Relaxed structures from a DFT study of a Si dangling bond (backed by three Si, a model of the Pb1 centre) near the interface of Si4O5N2 on Si(001)

They can include metastable forms and reference structures, such as a clean host or a free molecule. Learned potentials proposed many of the starting structures, and made any amorphous part.

A periodic cell (H5N22O54Si154, charge -1), relaxed in r2SCAN:
235
Lattice="11.5491 0 0 0 11.5491 0 -0.5436 -0.5228 28.8671" pbc="T T T"
O 10.876 7.286 0.172
O 3.313 11.335 0.334
O 0.401 11.357 0.311
Si 10.31 11.409 0.509
Si 9.295 3.841 0.576
O 5.102 6.032 0.595
Si 4.951 11.247 0.641
Si 2.191 3.588 0.687
Si 4.471 7.54 0.674
Si 2.156 7.572 0.728
Si 5.188 3.289 0.837
Si 9.442 7.441 1.022
Si 1.854 11.313 1.143
Si 9.567 1.783 1.818
O 5.517 8.053 1.849
Si 5.454 5.255 2.029
Si 1.844 5.606 1.997
Si 9.561 9.571 1.974
Si 5.488 1.458 2.142
Si 1.849 1.813 2.231
Si 9.393 5.507 2.244
Si 1.854 9.304 2.278
Si 5.522 9.637 2.292
Si 7.587 1.714 3.267
Si 11.369 1.849 3.412
Si 7.388 5.594 3.408
Si 11.449 5.555 3.404
Si 7.613 9.639 3.385
Si 3.642 5.556 3.51
Si 11.397 9.435 3.473
Si 3.7 1.719 3.641
Si 3.654 9.555 3.719
Si 7.501 3.644 4.735
Si 7.504 7.598 4.701
Si 7.586 -0.08 4.816
Si 11.394 3.704 4.845
Si 11.368 7.492 4.795
Si 11.382 11.423 4.761
Si 3.72 3.682 4.92
Si 3.7 7.51 4.864
Si 3.647 11.43 5.043
Si 9.42 7.524 6.124
Si 1.759 3.675 6.23
Si 5.655 3.654 6.226
Si 9.43 3.694 6.152
Si 1.742 7.527 6.181
Si 5.641 7.547 6.177
Si 1.676 11.428 6.247
Si 5.661 11.416 6.218
Si 9.494 11.426 6.176
Si 5.656 5.618 7.549
Si 9.428 5.622 7.533
Si 1.714 9.467 7.53
Si 5.625 9.471 7.548
Si 9.452 9.468 7.503
Si 1.732 1.773 7.608
Si 5.642 1.751 7.6
Si 9.468 1.78 7.558
Si 1.751 5.621 7.573
Si 3.689 1.744 8.919
Si 7.554 1.746 8.943
Si 3.705 5.625 8.912
Si 7.543 5.623 8.945
Si 11.362 5.623 8.923
Si 3.655 9.488 8.867
Si 7.547 9.481 8.906
Si 11.364 9.478 8.901
Si 11.374 1.772 8.954
Si -0.168 -0.168 10.311
Si 3.667 -0.176 10.283
Si 7.537 -0.17 10.321
Si -0.168 3.688 10.293
Si 3.693 3.67 10.258
Si 7.533 3.673 10.273
Si -0.166 7.58 10.271
Si 3.668 7.589 10.252
Si 7.541 7.575 10.279
Si 9.445 3.639 11.619
Si 1.779 3.652 11.635
Si 5.607 3.678 11.627
Si 9.471 7.6 11.63
Si 5.591 7.653 11.609
Si 1.771 -0.178 11.687
Si 5.574 -0.167 11.662
Si 9.466 -0.163 11.687
Si 1.755 7.554 11.655
Si 9.489 5.608 12.845
Si 5.546 5.689 12.849
Si 5.571 1.752 13.018
Si 1.763 5.581 12.964
Si 1.753 1.749 13.061
Si 9.45 1.754 13.059
Si 1.81 9.456 13.082
Si 5.624 9.517 13.112
Si 9.458 9.487 13.08
Si 7.524 5.769 14.047
Si -0.206 5.433 14.254
Si 3.702 5.667 14.312
Si -0.177 1.704 14.445
Si 7.487 1.719 14.387
Si 3.681 1.806 14.44
Si -0.144 9.414 14.407
Si 3.721 9.454 14.531
Si 7.564 9.618 14.52
Si 7.336 3.853 15.293
Si -0.118 7.357 15.536
Si 7.537 7.542 15.597
Si -0.179 -0.241 15.818
Si 3.741 -0.106 15.823
Si -0.257 3.607 15.842
Si 3.618 3.802 15.753
Si 3.741 7.468 15.879
Si 7.626 -0.02 16.066
Si 9.073 3.853 16.758
Si 5.629 4.439 16.806
Si 9.494 7.077 16.785
Si 1.691 6.873 16.937
Si 1.753 0.167 17.035
Si 5.787 6.793 16.954
H 1.738 1.666 17.053
Si 1.709 4.365 17.075
Si 5.584 -0.048 17.321
N 9.292 5.422 17.424
Si 9.686 -0.046 17.487
O 8.308 2.754 17.791
O 1.375 7.837 18.239
O 5.364 10.104 18.22
N 5.654 1.336 18.444
O 6.045 3.947 18.356
N 9.777 7.627 18.426
O 10.245 1.111 18.547
O 6.289 6.968 18.513
O 9.479 10.227 18.473
Si 6.905 2.592 18.618
O 1.987 3.702 18.562
Si 9.702 5.999 18.96
Si 1.846 -0.063 19.372
Si 9.39 8.929 19.434
O 11.134 5.434 19.472
N 3.562 -0.112 19.628
O 3.417 8.659 19.576
Si 4.43 9.931 19.564
Si 1.807 8.365 19.699
Si 4.543 1.312 19.808
Si 7.138 7.054 19.896
N 1.047 1.479 19.964
Si 1.925 3.031 20.042
N 7.8 8.658 20.023
Si 10.869 1.315 20.051
O 7.407 2.312 20.122
N 8.485 5.916 20.134
N 1.186 9.981 20.064
N 3.487 2.517 20.584
O 1.356 7.093 20.689
O 7.561 -0.309 20.814
Si 0.441 5.693 20.835
O 10.373 9.018 20.776
O 5.415 9.698 20.823
O 10.606 -0.015 20.924
O 10.149 2.495 20.907
H 6.137 6.828 20.939
O 1.323 4.285 20.984
Si 7.02 9.737 21.082
Si 7.053 1.177 21.249
Si -0.099 10.185 21.198
N 5.372 1.151 21.359
Si 9.009 5.645 21.747
N 10.745 5.866 22.041
H 2.906 0.514 22.099
Si 3.883 1.605 22.092
O 8.618 4.151 22.229
Si 9.256 2.671 22.278
O 8.004 1.644 22.468
O 8.085 6.698 22.557
O 7.321 9.27 22.614
O 0.55 10.364 22.681
Si 7.225 7.817 23.337
O 5.635 7.439 23.379
O 10.18 2.457 23.574
O 3.95 2.047 23.657
Si 10.957 6.162 23.736
H 1.179 4.654 23.786
O 10.811 7.748 24.08
Si 1.013 10.889 24.177
H 7.064 4.385 24.343
N 0.855 5.452 24.317
O 3.227 8.106 24.349
O 2.52 -0.064 24.377
O 9.629 5.541 24.454
O 0.057 0.559 24.616
Si 4.703 7.521 24.706
Si 3.584 1.042 24.935
N 7.834 7.752 24.932
Si 10.493 1.672 24.953
N 0.879 9.492 25.144
N 7.098 4.956 25.175
Si 8.376 6.086 25.337
O 4.92 0.276 25.429
O 4.592 6.03 25.376
Si 10.906 8.759 25.358
O 9.79 9.924 25.426
O 9.212 0.926 25.603
Si 2.197 8.507 25.564
N 5.377 8.62 25.84
O 11.022 2.779 25.987
Si 1.338 5.549 25.982
N 7.273 10.557 26.031
O 3.024 1.954 26.144
Si 7.057 8.835 26.052
Si 5.72 5.146 26.177
O 1.789 7.079 26.203
Si 8.902 11.019 26.25
O 2.465 4.465 26.398
Si 5.932 -0.077 26.67
O 10.865 7.922 26.729
O 2.965 9.375 26.675
N 5.087 3.672 26.8
Si 3.392 3.29 27.035
N -0.02 5.253 27.001
N 8.863 6.157 26.955
Si 4.458 9.095 27.207
O 6.495 1.307 27.303
Si -0.398 3.617 27.362
O 6.285 6.037 27.419
Si 10.457 6.517 27.443
O 7.46 8.383 27.564
O 9.235 11.012 27.838
Si 6.069 2.755 27.942
N 5.103 10.547 27.892
Si 7.614 6.794 27.963
O 0.719 2.852 28.226
O 9.865 3.575 28.304
O 4.415 7.903 28.265
O 7.418 3.454 28.498
N 3.182 2.983 28.742

A periodic cell (H5N22O54Si154, charge +1), relaxed in r2SCAN:
235
Lattice="11.5491 0 0 0 11.5491 0 -0.5436 -0.5228 28.8671" pbc="T T T"
O 10.976 7.334 0.154
O 0.39 11.322 0.285
O 3.302 11.3 0.316
O 5.123 5.997 0.547
Si 10.29 11.414 0.483
Si 2.205 3.472 0.612
Si 9.307 3.839 0.556
Si 4.594 7.514 0.61
Si 4.95 11.25 0.611
Si 5.205 3.266 0.811
Si 9.516 7.458 0.989
Si 1.841 11.334 1.084
Si 2.361 7.471 1.358
Si 9.554 1.784 1.794
O 5.6 8.07 1.756
Si 9.541 9.583 1.948
Si 5.47 5.227 2.006
Si 1.707 5.398 2.039
Si 5.485 1.448 2.126
Si 1.82 1.789 2.228
Si 9.369 5.52 2.204
Si 5.55 9.652 2.249
Si 1.756 9.42 2.388
Si 7.58 1.714 3.252
Si 11.331 1.848 3.404
Si 7.382 5.611 3.396
Si 7.612 9.642 3.385
Si 11.348 5.538 3.461
Si 3.654 5.603 3.473
Si 11.29 9.454 3.533
Si 3.691 1.725 3.61
Si 3.709 9.545 3.706
Si 7.481 3.65 4.712
Si 7.485 7.604 4.699
Si 7.57 -0.071 4.807
Si 11.335 7.492 4.821
Si 11.344 11.449 4.79
Si 3.661 3.691 4.893
Si 11.349 3.676 4.873
Si 3.685 7.521 4.886
Si 3.62 11.442 5.023
Si 9.386 7.523 6.141
Si 1.723 3.682 6.234
Si 5.623 3.684 6.187
Si 9.383 3.69 6.165
Si 1.715 7.529 6.189
Si 5.633 7.554 6.187
Si 1.656 11.426 6.245
Si 5.64 11.413 6.201
Si 9.455 11.436 6.194
Si 5.632 5.622 7.548
Si 9.401 5.62 7.541
Si 1.697 9.472 7.535
Si 5.603 9.481 7.55
Si 9.428 9.472 7.51
Si 1.714 1.774 7.604
Si 5.595 1.766 7.566
Si 9.43 1.785 7.571
Si 1.729 5.624 7.579
Si 3.665 1.752 8.916
Si 7.507 1.756 8.931
Si 11.349 1.776 8.95
Si 3.683 5.629 8.914
Si 7.516 5.624 8.948
Si 11.337 5.627 8.925
Si 3.636 9.493 8.87
Si 7.523 9.487 8.909
Si 11.343 9.481 8.901
Si -0.187 -0.163 10.307
Si 3.647 -0.17 10.281
Si 7.504 -0.161 10.315
Si -0.189 3.691 10.29
Si 3.671 3.675 10.259
Si 7.501 3.676 10.272
Si -0.187 7.583 10.271
Si 3.647 7.593 10.252
Si 7.515 7.579 10.277
Si 9.421 3.639 11.612
Si 1.757 3.655 11.634
Si 5.582 3.683 11.63
Si 9.448 7.603 11.625
Si 5.569 7.658 11.609
Si 1.75 -0.172 11.684
Si 5.55 -0.162 11.662
Si 9.44 -0.155 11.676
Si 1.735 7.556 11.652
Si 9.466 5.61 12.838
Si 5.523 5.694 12.848
Si 5.55 1.756 13.017
Si 1.743 5.585 12.961
Si 1.734 1.753 13.058
Si 9.431 1.758 13.053
Si 1.792 9.46 13.077
Si 5.602 9.521 13.111
Si 9.434 9.493 13.069
Si 7.502 5.774 14.042
Si -0.228 5.435 14.246
Si 3.681 5.672 14.31
Si -0.196 1.706 14.44
Si 7.469 1.723 14.381
Si 3.662 1.809 14.438
Si -0.166 9.417 14.394
Si 3.7 9.457 14.528
Si 7.544 9.622 14.513
Si 7.317 3.858 15.285
Si -0.139 7.361 15.525
Si 7.517 7.546 15.592
Si 3.601 3.806 15.748
Si -0.194 -0.242 15.807
Si 3.725 -0.104 15.818
Si -0.275 3.611 15.834
Si 3.722 7.471 15.877
Si 7.612 -0.017 16.055
Si 9.057 3.856 16.748
Si 5.613 4.442 16.802
Si 9.475 7.081 16.777
Si 1.67 6.879 16.93
Si 1.736 0.17 17.026
H 1.716 1.668 17.035
Si 5.769 6.795 16.954
Si 1.691 4.371 17.065
Si 5.572 -0.048 17.313
N 9.275 5.425 17.414
Si 9.672 -0.045 17.475
O 8.295 2.753 17.774
O 1.354 7.843 18.23
O 5.356 10.104 18.211
O 6.035 3.948 18.347
N 5.645 1.338 18.429
N 9.761 7.63 18.415
O 10.239 1.115 18.523
O 1.97 3.707 18.548
O 6.274 6.966 18.512
O 9.458 10.231 18.461
Si 6.895 2.593 18.607
Si 9.692 6.002 18.949
Si 1.837 -0.058 19.363
Si 9.375 8.933 19.423
O 11.124 5.437 19.459
N 3.553 -0.109 19.615
O 3.405 8.661 19.56
Si 4.42 9.932 19.554
Si 1.796 8.372 19.688
Si 4.534 1.314 19.791
Si 7.128 7.053 19.891
Si 10.86 1.322 20.028
N 1.039 1.484 19.95
Si 1.917 3.035 20.028
N 7.789 8.656 20.019
O 7.401 2.31 20.109
N 8.48 5.919 20.132
N 1.176 9.988 20.059
N 3.48 2.522 20.568
O 1.349 7.097 20.68
O 7.552 -0.312 20.815
Si 0.44 5.696 20.812
O 10.36 9.024 20.764
O 5.401 9.696 20.818
O 10.59 -0.005 20.903
O 10.138 2.504 20.881
H 6.14 6.824 20.946
O 1.325 4.294 20.973
Si 7.006 9.735 21.074
Si 7.043 1.177 21.236
Si -0.117 10.196 21.178
N 5.362 1.152 21.345
Si 9.014 5.639 21.735
N 10.752 5.864 22.035
H 2.89 0.528 22.091
Si 3.875 1.612 22.07
O 8.627 4.152 22.238
Si 9.252 2.666 22.254
O 7.995 1.648 22.456
O 8.102 6.678 22.583
O 7.308 9.259 22.61
O 0.52 10.386 22.671
Si 7.226 7.807 23.324
O 5.637 7.418 23.379
O 10.185 2.433 23.545
O 3.953 2.049 23.643
H 1.449 4.998 23.699
Si 10.965 6.183 23.716
O 10.752 7.774 24.031
Si 1.002 10.895 24.158
N 0.88 5.535 24.342
O 2.51 -0.064 24.365
H 7.092 4.372 24.357
O 3.209 8.051 24.36
O 9.679 5.54 24.491
O 0.055 0.554 24.657
Si 4.702 7.499 24.695
Si 3.577 1.043 24.903
Si 10.482 1.674 24.931
N 7.83 7.745 24.933
N 0.869 9.476 25.11
N 7.13 4.947 25.188
Si 8.399 6.089 25.323
Si 10.889 8.765 25.309
O 4.906 0.273 25.426
O 4.611 6.016 25.387
O 9.779 9.927 25.42
O 9.196 0.936 25.593
Si 2.186 8.51 25.558
N 5.37 8.61 25.831
O 10.974 2.807 25.967
Si 1.372 5.589 25.995
Si 7.053 8.829 26.041
N 7.265 10.551 26.02
O 3.029 1.964 26.121
Si 5.751 5.146 26.177
Si 8.891 11.027 26.225
O 1.841 7.11 26.33
O 2.495 4.495 26.411
Si 5.93 -0.081 26.645
O 2.954 9.456 26.611
O 10.885 7.914 26.684
N 5.109 3.672 26.796
Si 3.413 3.292 26.995
N 0.024 5.268 27.023
N 8.88 6.16 26.956
Si 4.427 9.123 27.15
O 6.494 1.29 27.305
Si -0.392 3.625 27.333
O 6.298 6.042 27.438
Si 10.472 6.525 27.413
O 7.447 8.387 27.565
O 9.22 11.018 27.822
Si 6.093 2.749 27.916
N 5.101 10.534 27.88
Si 7.641 6.803 27.954
O 0.727 2.81 28.165
O 4.235 7.896 28.185
O 9.92 3.618 28.344
O 7.449 3.443 28.457
N 3.199 2.961 28.715

A periodic cell (H5N22O54Si154, net moment 1 μB), relaxed in r2SCAN:
235
Lattice="11.5491 0 0 0 11.5491 0 -0.5436 -0.5228 28.8671" pbc="T T T"
O 10.94 7.324 0.163
O 3.305 11.325 0.323
O 0.394 11.358 0.292
Si 10.3 11.424 0.499
Si 9.304 3.846 0.571
O 5.102 6.016 0.573
Si 4.528 7.529 0.623
Si 4.948 11.255 0.626
Si 2.196 3.539 0.654
Si 5.197 3.28 0.828
Si 2.239 7.538 1.026
Si 9.49 7.459 1.007
Si 1.844 11.342 1.113
Si 9.562 1.791 1.812
O 5.524 8.064 1.805
Si 5.457 5.243 2.022
Si 1.785 5.494 2.037
Si 9.549 9.586 1.962
Si 5.487 1.455 2.137
Si 1.837 1.812 2.234
Si 9.383 5.522 2.225
Si 1.797 9.395 2.343
Si 5.522 9.649 2.272
Si 7.584 1.716 3.263
Si 11.352 1.853 3.413
Si 11.398 5.547 3.437
Si 7.384 5.606 3.401
Si 7.604 9.641 3.381
Si 3.648 5.556 3.505
Si 11.335 9.451 3.51
Si 3.697 1.718 3.631
Si 3.673 9.55 3.716
Si 7.492 3.65 4.726
Si 7.492 7.603 4.701
Si 7.576 -0.076 4.812
Si 11.351 7.494 4.811
Si 11.362 11.441 4.782
Si 3.7 3.678 4.916
Si 11.374 3.692 4.865
Si 3.688 7.508 4.868
Si 3.633 11.432 5.039
Si 9.402 7.526 6.134
Si 1.745 3.677 6.237
Si 5.644 3.665 6.215
Si 9.407 3.694 6.162
Si 1.73 7.529 6.187
Si 5.632 7.551 6.18
Si 5.65 11.415 6.214
Si 9.471 11.433 6.188
Si 1.665 11.429 6.252
Si 5.644 5.622 7.55
Si 9.414 5.623 7.54
Si 1.705 9.47 7.536
Si 9.44 9.471 7.509
Si 1.722 1.775 7.612
Si 5.623 1.757 7.59
Si 9.448 1.784 7.568
Si 1.741 5.623 7.578
Si 5.613 9.475 7.55
Si 3.678 1.749 8.921
Si 7.532 1.751 8.943
Si 3.695 5.629 8.915
Si 7.529 5.626 8.948
Si 11.35 5.627 8.926
Si 3.646 9.491 8.871
Si 7.534 9.484 8.91
Si 11.353 9.48 8.904
Si 11.36 1.774 8.956
Si -0.177 -0.165 10.312
Si 3.658 -0.172 10.285
Si 7.522 -0.166 10.322
Si -0.178 3.691 10.294
Si 3.683 3.674 10.261
Si 7.518 3.677 10.275
Si -0.176 7.582 10.273
Si 3.659 7.592 10.255
Si 7.529 7.578 10.281
Si 9.434 3.641 11.618
Si 1.768 3.655 11.637
Si 5.595 3.683 11.632
Si 9.461 7.603 11.631
Si 5.581 7.657 11.612
Si 1.762 -0.174 11.688
Si 5.563 -0.164 11.666
Si 9.454 -0.159 11.685
Si 1.746 7.556 11.656
Si 9.478 5.611 12.845
Si 5.536 5.693 12.852
Si 5.562 1.756 13.021
Si 1.754 5.584 12.965
Si 1.745 1.753 13.062
Si 9.441 1.758 13.059
Si 1.803 9.459 13.082
Si 5.614 9.52 13.115
Si 9.448 9.491 13.079
Si 7.514 5.773 14.048
Si -0.215 5.436 14.253
Si 3.692 5.671 14.314
Si -0.185 1.706 14.445
Si 7.479 1.723 14.387
Si 3.672 1.81 14.442
Si -0.153 9.417 14.403
Si 3.712 9.457 14.533
Si 7.555 9.621 14.52
Si 7.329 3.857 15.293
Si -0.126 7.361 15.534
Si 7.529 7.546 15.598
Si -0.184 -0.24 15.815
Si 3.735 -0.103 15.824
Si -0.264 3.611 15.841
Si 3.611 3.806 15.754
Si 3.733 7.471 15.881
Si 7.622 -0.017 16.063
Si 9.067 3.856 16.756
Si 5.623 4.442 16.808
Si 9.487 7.081 16.784
Si 1.683 6.878 16.936
Si 1.747 0.17 17.034
H 1.729 1.669 17.047
Si 5.78 6.795 16.958
Si 1.702 4.37 17.073
Si 5.581 -0.046 17.319
N 9.286 5.425 17.422
Si 9.681 -0.044 17.483
O 8.305 2.755 17.787
O 1.366 7.843 18.238
O 5.363 10.106 18.218
N 5.653 1.339 18.439
O 6.043 3.949 18.355
N 9.773 7.63 18.424
O 10.245 1.114 18.536
O 6.285 6.968 18.517
O 9.472 10.231 18.471
Si 6.903 2.594 18.615
O 1.981 3.707 18.559
Si 9.701 6.002 18.957
Si 1.845 -0.058 19.371
Si 9.386 8.932 19.432
O 11.132 5.437 19.469
N 3.561 -0.108 19.625
O 3.413 8.662 19.57
Si 4.428 9.934 19.561
Si 1.804 8.371 19.696
Si 4.542 1.315 19.802
Si 7.137 7.055 19.897
Si 10.868 1.32 20.041
N 1.046 1.484 19.96
Si 1.924 3.035 20.038
N 7.798 8.659 20.024
O 7.407 2.313 20.119
N 8.487 5.919 20.137
N 1.184 9.987 20.066
N 3.486 2.521 20.579
O 1.357 7.097 20.688
O 7.56 -0.309 20.818
Si 0.445 5.697 20.826
O 10.37 9.023 20.774
O 5.411 9.698 20.823
O 10.601 -0.007 20.916
O 10.146 2.502 20.894
H 6.143 6.827 20.946
O 1.329 4.292 20.983
Si 7.015 9.737 21.08
Si 7.052 1.179 21.246
Si -0.105 10.194 21.192
N 5.371 1.154 21.355
Si 9.017 5.643 21.744
N 10.754 5.868 22.043
H 2.902 0.523 22.098
Si 3.882 1.611 22.083
O 8.629 4.153 22.238
Si 9.259 2.669 22.267
O 8.004 1.648 22.465
O 8.098 6.688 22.574
O 7.316 9.265 22.615
O 0.537 10.381 22.681
Si 7.228 7.812 23.331
O 5.639 7.425 23.38
O 10.191 2.443 23.558
O 3.952 2.053 23.652
H 1.349 4.851 23.736
Si 10.965 6.179 23.73
O 10.779 7.768 24.058
Si 1.012 10.896 24.172
N 0.875 5.511 24.339
O 2.521 -0.062 24.374
H 7.082 4.381 24.354
O 3.218 8.073 24.361
O 9.661 5.543 24.479
O 0.064 0.56 24.647
Si 4.707 7.511 24.702
Si 3.584 1.048 24.922
Si 10.494 1.679 24.946
N 7.836 7.751 24.933
N 0.879 9.485 25.129
N 7.119 4.954 25.186
Si 8.392 6.091 25.332
Si 10.901 8.767 25.336
O 4.918 0.282 25.429
O 4.609 6.027 25.39
O 9.789 9.93 25.431
O 9.21 0.937 25.601
Si 2.196 8.511 25.568
N 5.379 8.627 25.827
O 10.998 2.805 25.977
Si 1.363 5.577 25.998
Si 7.06 8.838 26.044
N 7.273 10.56 26.025
O 3.029 1.963 26.135
Si 5.742 5.148 26.184
Si 8.899 11.03 26.241
O 1.828 7.101 26.294
O 2.486 4.485 26.408
O 2.965 9.425 26.645
Si 5.937 -0.072 26.659
O 10.884 7.92 26.708
N 5.102 3.675 26.803
Si 3.406 3.293 27.021
N 0.013 5.268 27.024
N 8.876 6.164 26.958
Si 4.451 9.119 27.172
O 6.501 1.304 27.306
Si -0.39 3.625 27.352
O 6.3 6.038 27.436
Si 10.467 6.525 27.428
O 7.454 8.389 27.563
O 9.222 11.023 27.835
Si 6.084 2.755 27.935
N 5.106 10.547 27.887
Si 7.633 6.805 27.961
O 0.727 2.83 28.195
O 4.346 7.896 28.206
O 9.896 3.604 28.328
O 7.436 3.453 28.482
N 3.191 2.975 28.733

A periodic cell (H5N22O54Si154, charge +1), relaxed in HSE06:
235
Lattice="11.5491 0 0 0 11.5491 0 -0.5436 -0.5228 28.8671" pbc="T T T"
O 10.987 7.323 0.154
O 0.39 11.32 0.312
O 3.301 11.289 0.337
Si 10.293 11.412 0.507
Si 2.211 3.475 0.62
Si 9.313 3.826 0.563
O 5.132 6.006 0.573
Si 4.61 7.521 0.644
Si 4.947 11.247 0.622
Si 5.196 3.275 0.818
Si 9.53 7.454 0.987
Si 1.843 11.333 1.101
Si 2.392 7.467 1.445
Si 9.563 1.782 1.816
O 5.624 8.08 1.775
Si 5.473 5.229 2.025
Si 9.551 9.576 1.962
Si 5.484 1.454 2.13
Si 1.711 5.388 2.063
Si 1.83 1.792 2.24
Si 9.376 5.516 2.205
Si 5.559 9.66 2.267
Si 1.761 9.436 2.426
Si 7.583 1.715 3.26
Si 11.341 1.851 3.418
Si 7.391 5.61 3.406
Si 7.622 9.646 3.398
Si 11.349 5.537 3.475
Si 3.659 5.607 3.49
Si 3.699 1.729 3.621
Si 11.289 9.456 3.556
Si 3.718 9.553 3.725
Si 7.487 3.649 4.721
Si 7.493 7.606 4.707
Si 7.579 -0.066 4.818
Si 11.341 7.491 4.835
Si 11.35 11.454 4.804
Si 3.669 3.694 4.906
Si 11.354 3.678 4.887
Si 3.694 7.528 4.899
Si 3.632 11.45 5.04
Si 9.462 -0.107 6.205
Si 1.73 3.685 6.244
Si 5.63 3.686 6.197
Si 9.387 3.69 6.175
Si 1.722 7.532 6.198
Si 9.391 7.524 6.151
Si 5.644 7.555 6.196
Si 5.651 11.419 6.212
Si 1.663 11.429 6.254
Si 9.407 5.621 7.549
Si 1.704 9.475 7.541
Si 9.435 9.476 7.516
Si 1.721 1.776 7.612
Si 5.605 1.77 7.576
Si 9.436 1.789 7.582
Si 1.737 5.627 7.587
Si 5.64 5.624 7.555
Si 5.611 9.484 7.556
Si 3.672 1.754 8.921
Si 7.514 1.759 8.94
Si 3.691 5.633 8.919
Si 11.344 5.631 8.929
Si 3.643 9.496 8.873
Si 7.53 9.49 8.914
Si 11.349 9.485 8.905
Si 11.356 1.779 8.956
Si 7.522 5.627 8.954
Si -0.18 -0.16 10.311
Si 3.654 -0.167 10.284
Si 7.512 -0.158 10.32
Si -0.18 3.694 10.293
Si 3.678 3.677 10.26
Si 7.51 3.679 10.276
Si -0.181 7.587 10.272
Si 3.654 7.597 10.254
Si 7.523 7.583 10.281
Si 9.429 3.643 11.612
Si 1.765 3.66 11.634
Si 5.59 3.684 11.629
Si 9.456 7.609 11.626
Si 5.575 7.663 11.608
Si 1.757 -0.169 11.686
Si 5.557 -0.161 11.664
Si 9.448 -0.151 11.678
Si 1.741 7.561 11.653
Si 9.476 5.615 12.834
Si 5.53 5.696 12.84
Si 5.557 1.759 13.016
Si 1.751 5.59 12.959
Si 1.742 1.758 13.057
Si 9.438 1.763 13.052
Si 1.798 9.463 13.078
Si 5.609 9.523 13.112
Si 9.441 9.496 13.071
Si 7.509 5.777 14.03
Si -0.219 5.441 14.243
Si 3.691 5.673 14.303
Si -0.189 1.714 14.436
Si 7.476 1.726 14.377
Si 3.669 1.813 14.434
Si -0.159 9.421 14.395
Si 3.706 9.457 14.525
Si 7.55 9.626 14.513
Si 7.326 3.864 15.275
Si -0.13 7.364 15.525
Si 7.525 7.543 15.58
Si 3.609 3.81 15.738
Si -0.189 -0.232 15.801
Si 3.727 -0.101 15.811
Si -0.269 3.62 15.826
Si 3.736 7.468 15.866
Si 7.613 -0.011 16.052
Si 9.061 3.863 16.743
Si 5.621 4.446 16.788
Si 9.478 7.076 16.77
Si 5.783 6.795 16.947
Si 1.686 6.876 16.919
Si 1.74 0.19 17.015
H 1.722 1.69 17.004
Si 1.7 4.373 17.054
Si 5.569 -0.038 17.31
N 9.284 5.427 17.416
Si 9.675 -0.037 17.469
O 8.291 2.753 17.755
O 1.387 7.835 18.224
O 5.354 10.119 18.209
O 6.036 3.946 18.329
N 5.64 1.347 18.418
N 9.752 7.637 18.404
O 9.46 10.234 18.443
O 10.24 1.115 18.525
O 1.973 3.713 18.538
O 6.292 6.973 18.502
Si 6.895 2.594 18.592
Si 9.692 6.015 18.948
Si 1.843 -0.046 19.352
Si 9.378 8.943 19.411
O 11.123 5.458 19.463
N 3.556 -0.097 19.607
O 3.416 8.674 19.564
Si 4.424 9.948 19.552
Si 1.812 8.376 19.679
Si 4.535 1.327 19.782
N 1.043 1.493 19.938
Si 7.138 7.069 19.884
Si 10.868 1.321 20.026
Si 1.919 3.045 20.018
N 7.796 8.672 20.017
N 1.189 9.994 20.041
O 7.405 2.305 20.09
N 8.486 5.937 20.135
N 3.478 2.527 20.562
O 1.357 7.109 20.675
O 10.375 9.031 20.741
O 7.554 -0.305 20.835
Si 0.445 5.712 20.81
O 5.407 9.712 20.812
O 10.612 -0.007 20.897
O 10.145 2.489 20.893
H 6.144 6.845 20.936
O 1.327 4.307 20.959
Si 7.008 9.742 21.077
Si 7.042 1.188 21.227
Si -0.099 10.194 21.164
N 5.362 1.168 21.329
Si 9.022 5.651 21.735
N 10.759 5.884 22.035
H 2.897 0.526 22.082
Si 3.876 1.615 22.06
O 8.652 4.159 22.227
Si 9.253 2.667 22.256
O 7.98 1.671 22.448
O 8.097 6.676 22.586
O 7.301 9.252 22.608
O 0.537 10.376 22.659
Si 7.22 7.804 23.324
O 5.633 7.418 23.386
O 3.961 2.04 23.635
O 10.164 2.42 23.56
H 1.447 5.007 23.693
Si 10.964 6.188 23.72
O 10.752 7.773 24.05
Si 1.004 10.888 24.147
N 0.874 5.529 24.341
O 2.504 -0.053 24.36
H 7.1 4.367 24.372
O 3.216 8.042 24.369
O 9.674 5.545 24.483
O 0.043 0.535 24.64
Si 4.707 7.493 24.707
Si 3.582 1.042 24.898
Si 10.479 1.656 24.938
N 7.819 7.745 24.935
N 0.876 9.471 25.104
N 7.138 4.947 25.197
Si 8.4 6.095 25.32
Si 10.898 8.76 25.327
O 4.899 0.258 25.428
O 4.628 6.013 25.398
O 9.78 9.909 25.462
O 9.204 0.916 25.614
Si 2.188 8.497 25.558
N 5.366 8.602 25.85
O 10.985 2.78 25.976
Si 1.37 5.577 25.991
N 7.263 10.546 26.039
O 3.049 1.968 26.115
Si 7.049 8.825 26.051
Si 5.765 5.146 26.189
O 1.843 7.096 26.321
Si 8.891 11.015 26.254
O 2.496 4.488 26.405
O 2.95 9.436 26.619
Si 5.919 -0.091 26.651
O 10.912 7.904 26.695
N 5.116 3.676 26.808
N 8.892 6.17 26.949
Si 3.42 3.295 26.995
N 0.023 5.253 27.019
Si 4.419 9.114 27.166
O 6.467 1.283 27.312
Si -0.395 3.612 27.335
Si 10.483 6.518 27.414
O 6.316 6.033 27.451
O 7.449 8.381 27.569
Si 6.086 2.742 27.927
N 5.091 10.526 27.889
O 9.215 11.015 27.851
Si 7.657 6.803 27.952
O 0.718 2.815 28.189
O 4.215 7.901 28.216
O 9.908 3.603 28.333
O 7.444 3.412 28.484
N 3.198 2.97 28.715
